Relaxed structures: P4/nmm LaOCl(001) on C2/m As2Te3(100)

5 cells of LaOCl(001) on 2 of As2Te3(100), with [100] along [010]; the film is strained by −1.9% and −2.2% in the plane and +2.5% along its normal. The learned potential PET-MAD placed the film on the substrate, for up to three pairs of terminations. DFT then relaxed up to 6 Å on each side of the interface, with the rest of the substrate held and the rest of the film rigid, and the same atoms of each slab alone.

The interface (32 As, 30 Cl, 30 La, 30 O and 48 Te atoms), relaxed in r2SCAN+rVV10:
170
Lattice="4.0217 0 0 0 20.045 0 0 0 64" pbc="T T F"
Te 2.009 5.13 6.863
Te 2.009 15.152 6.863
As 4.021 6.503 8.062
As 4.021 16.526 8.062
Te 4.013 1.828 8.277
Te 4.013 11.85 8.277
As 2.002 3.485 9.403
As 2.002 13.507 9.403
Te 2.004 8.779 9.71
Te 2.004 18.802 9.71
Te 4.019 5.363 10.427
Te 4.019 15.385 10.427
As 4.012 0.605 10.738
As 4.012 10.628 10.738
Te 2.004 2.265 11.857
Te 2.004 12.288 11.857
As 2.011 7.554 12.033
As 2.011 17.576 12.033
Te 0 8.959 13.24
Te 0 18.982 13.24
Te 0 4.615 14.232
Te 0 14.637 14.232
As 2.011 6.02 15.439
As 2.011 16.042 15.439
Te 2.011 1.298 15.615
Te 2.011 11.32 15.615
As 0 2.949 16.724
As 0 12.971 16.724
Te 0 8.182 16.994
Te 0 18.204 16.994
Te 2.011 4.8 17.781
Te 2.011 14.823 17.781
As 2.011 0.011 18.051
As 2.011 10.034 18.051
Te 0 1.662 19.16
Te 0 11.685 19.16
As 0 6.962 19.336
As 0 16.985 19.336
Te 2.011 8.367 20.543
Te 2.011 18.39 20.543
Te 2.011 4.023 21.535
Te 2.011 14.046 21.535
As 0 5.428 22.742
As 0 15.45 22.742
Te 0 0.706 22.917
Te 0 10.728 22.917
As 2.011 2.357 24.026
As 2.011 12.379 24.026
Te 2.011 7.59 24.296
Te 2.011 17.612 24.296
Te 0 4.208 25.084
Te 0 14.231 25.084
As 0 9.442 25.354
As 0 19.464 25.354
Te 2.011 1.07 26.463
Te 2.011 11.093 26.463
As 2.011 6.37 26.639
As 2.011 16.393 26.639
Te 0 7.775 27.846
Te 0 17.798 27.846
Te 0 3.431 28.837
Te 0 13.454 28.837
As 2.011 14.859 30.044
As 2.011 4.799 30.09
Te 2.011 10.167 30.143
Te 2.009 0.071 30.309
As 0 11.806 31.272
As 4.02 1.754 31.421
Te 4.02 16.987 31.633
Te 0.001 7.056 31.7
Te 2.011 13.582 32.347
Te 2.01 3.597 32.431
As 2.01 8.981 32.611
As 2.008 18.845 32.691
Te 4.02 0.464 33.821
Te 0 10.596 33.756
As 4.02 15.678 33.92
As 0 6.057 34.108
Te 2.01 7.564 35.15
Te 2.009 16.99 35.176
Cl 4.016 2.008 37.636
Cl 4.016 10 37.602
Cl 4.016 13.998 37.561
Cl 4.017 5.881 37.705
Cl 4.017 18.169 37.708
La 2.005 7.99 39.034
La 2.005 12.015 39.021
La 2.005 16.032 39.002
La 2.005 0.016 39.085
La 2.005 3.979 39.092
O 4.016 16.02 40.25
O 4.016 -0.001 40.338
O 2.005 1.994 40.342
O 4.016 3.99 40.346
O 2.005 6.006 40.315
O 4.016 8.007 40.277
O 2.005 10.01 40.277
O 4.016 12.018 40.273
O 2.005 14.023 40.264
O 2.005 18.021 40.297
La 4.016 10.012 41.527
La 4.016 14.025 41.517
La 4.016 18.019 41.537
La 4.016 1.992 41.596
La 4.016 6.007 41.558
Cl 2.005 3.998 42.907
Cl 2.005 8.007 42.907
Cl 2.005 12.016 42.907
Cl 2.005 16.025 42.907
Cl 2.005 20.034 42.907
Cl 4.016 1.993 44.751
Cl 4.016 6.002 44.751
Cl 4.016 10.011 44.751
Cl 4.016 14.02 44.751
Cl 4.016 18.029 44.751
La 2.005 3.998 46.108
La 2.005 8.007 46.108
La 2.005 12.016 46.108
La 2.005 16.025 46.108
La 2.005 20.034 46.108
O 2.005 1.994 47.36
O 4.016 3.998 47.358
O 2.005 6.003 47.36
O 4.016 8.007 47.358
O 2.005 10.011 47.36
O 4.016 12.016 47.358
O 2.005 14.02 47.36
O 4.016 16.025 47.358
O 2.005 18.029 47.36
O 4.016 20.034 47.358
La 4.016 1.993 48.611
La 4.016 6.002 48.611
La 4.016 10.011 48.611
La 4.016 14.02 48.611
La 4.016 18.029 48.611
Cl 2.005 3.998 49.969
Cl 2.005 8.007 49.969
Cl 2.005 12.016 49.969
Cl 2.005 16.025 49.969
Cl 2.005 20.034 49.969
Cl 4.016 1.993 51.813
Cl 4.016 6.002 51.813
Cl 4.016 10.011 51.813
Cl 4.016 14.02 51.813
Cl 4.016 18.029 51.813
La 2.008 4 53.186
La 2.008 8.009 53.186
La 2.008 12.018 53.186
La 2.008 16.027 53.186
La 2.008 20.036 53.186
O 2.009 1.994 54.437
O 0 4 54.431
O 2.009 6.003 54.437
O 0 8.008 54.431
O 2.009 10.012 54.437
O 0 12.018 54.431
O 2.009 14.021 54.437
O 0 16.026 54.431
O 2.009 18.03 54.437
O 0 20.035 54.431
La 4.018 1.994 55.685
La 4.018 6.003 55.685
La 4.018 10.012 55.685
La 4.018 14.021 55.685
La 4.018 18.03 55.685
Cl 2.004 4.001 57.126
Cl 2.004 8.01 57.126
Cl 2.004 12.019 57.126
Cl 2.004 16.028 57.126
Cl 2.004 20.037 57.126

The strained slab of P4/nmm LaOCl(001) alone (30 Cl, 30 La and 30 O atoms), relaxed in r2SCAN+rVV10:
90
Lattice="4.0217 0 0 0 20.045 0 0 0 33.6" pbc="T T F"
Cl 4.013 1.995 7.056
Cl 4.013 6.004 7.056
Cl 4.013 10.013 7.057
Cl 4.014 14.021 7.057
Cl 4.012 18.03 7.057
La 2.002 3.999 8.485
La 2.001 8.008 8.485
La 2.001 12.017 8.485
La 2.002 16.025 8.485
La 2.002 20.035 8.485
O 2.003 1.994 9.736
O 4.014 3.999 9.734
O 2.003 6.003 9.736
O 4.014 8.008 9.734
O 2.003 10.013 9.736
O 4.014 12.017 9.735
O 2.003 14.021 9.737
O 4.014 16.026 9.734
O 2.003 18.031 9.737
O 4.014 20.035 9.734
La 4.013 1.995 10.986
La 4.014 6.003 10.986
La 4.013 10.013 10.986
La 4.013 14.022 10.986
La 4.013 18.031 10.986
Cl 2.002 3.998 12.348
Cl 2.002 8.007 12.348
Cl 2.002 12.016 12.348
Cl 2.002 16.025 12.348
Cl 2.002 20.034 12.348
Cl 4.013 1.994 14.192
Cl 4.013 6.003 14.192
Cl 4.013 10.012 14.192
Cl 4.013 14.021 14.192
Cl 4.013 18.03 14.192
La 2.001 3.998 15.549
La 2.001 8.008 15.549
La 2.001 12.017 15.549
La 2.001 16.026 15.549
La 2.001 20.035 15.549
O 2.002 1.994 16.801
O 4.012 3.999 16.799
O 2.002 6.003 16.801
O 4.012 8.008 16.799
O 2.002 10.012 16.801
O 4.012 12.017 16.799
O 2.002 14.021 16.801
O 4.012 16.026 16.799
O 2.002 18.03 16.801
O 4.012 20.035 16.799
La 4.012 1.994 18.052
La 4.012 6.003 18.052
La 4.012 10.012 18.052
La 4.012 14.021 18.052
La 4.012 18.03 18.052
Cl 2.002 3.998 19.41
Cl 2.002 8.007 19.41
Cl 2.002 12.016 19.41
Cl 2.002 16.025 19.41
Cl 2.002 20.034 19.41
Cl 4.013 1.994 21.254
Cl 4.013 6.003 21.254
Cl 4.013 10.012 21.254
Cl 4.013 14.021 21.254
Cl 4.013 18.03 21.254
La 2.005 4 22.627
La 2.005 8.009 22.627
La 2.005 12.018 22.627
La 2.005 16.027 22.627
La 2.005 20.036 22.627
O 2.006 1.994 23.878
O 4.018 4 23.872
O 2.006 6.003 23.878
O 4.018 8.009 23.872
O 2.006 10.012 23.878
O 4.018 12.018 23.872
O 2.006 14.021 23.878
O 4.018 16.027 23.872
O 2.006 18.03 23.878
O 4.018 20.036 23.872
La 4.014 1.994 25.126
La 4.014 6.003 25.126
La 4.014 10.012 25.126
La 4.014 14.021 25.126
La 4.014 18.03 25.126
Cl 2 4.002 26.568
Cl 2 8.011 26.568
Cl 2 12.02 26.568
Cl 2 16.029 26.568
Cl 2 20.038 26.568
